Relaxed structures from a DFT study of a free-standing (110) film of 8 cation layers cut from monoclinic (P21/c) HfO2; at -3% biaxial strain, bare

They can include metastable forms, forms that only their symmetry keeps from distorting, and reference structures, such as a clean host or a free molecule. Many lattices were held, and may come from another functional. Learned potentials proposed many of the starting structures, and made any amorphous part.

A bulk crystal (HfO2), relaxed in r2SCAN+rVV10 with the lattice of the film's plane held:
{"group": "P-1", "cell": {"a": 5.021, "b": 5.091, "c": 5.176, "alpha": 90.58, "beta": 92.63, "gamma": 98.53}, "sites": [["Hf", "2i", 0.2721, 0.2076, 0.96], ["Hf", "2i", 0.281, 0.7101, 0.5383], ["O", "2i", 0.0855, 0.8133, 0.8646], ["O", "2i", 0.0884, 0.3149, 0.6308], ["O", "2i", 0.4412, 0.4888, 0.2385], ["O", "2i", 0.4482, 0.9848, 0.26]]}

A film (16 Hf and 32 O atoms), relaxed in r2SCAN+rVV10:
48
Lattice="5.0915 0 0 -0.7977 6.9989 0 0 0 27.2" pbc="T T F"
O 0.733 1.725 7.041
O 3.324 1.903 6.989
O 2.115 6.106 7.136
Hf 4.665 3.371 7.374
O -0.41 5.391 7.436
Hf 4.519 0.187 7.513
O 1.312 3.739 8.388
Hf 2.098 1.935 8.691
Hf 1.283 5.675 8.877
O 3.89 3.08 9.132
O 0.813 0.318 9.179
O 3.423 0.341 9.279
O 2.505 5.21 10.604
O 1.975 2.477 10.737
O -0.016 5.079 10.661
Hf 3.873 6.814 10.92
Hf 3.774 3.524 11.127
O 4.531 1.711 11.566
O 1.416 0.131 11.955
Hf 1.327 5.321 12.432
Hf 1.273 2.01 12.623
O 3.183 6.305 12.794
O 2.607 3.646 12.92
O 0.037 3.748 12.871
O 0.037 1.431 14.329
O 2.558 1.532 14.281
O 1.186 5.872 14.406
Hf 3.892 3.169 14.577
Hf 3.041 6.857 14.768
O 3.75 5.048 15.246
O 0.635 3.468 15.634
Hf 1.391 1.654 16.074
Hf 0.495 5.363 16.28
O 0.09 0.099 16.539
O 3.191 2.701 16.464
O 1.863 6.968 16.596
O 1.743 4.838 17.921
O 4.354 4.862 18.021
O 1.276 2.099 18.068
Hf 3.086 6.503 18.323
Hf 3.068 3.245 18.509
O 3.853 1.44 18.813
Hf 0.647 4.992 19.688
Hf 0.501 1.809 19.826
O -0.312 6.788 19.763
O 2.255 6.071 20.064
O 1.842 3.277 20.211
O 4.433 3.455 20.16
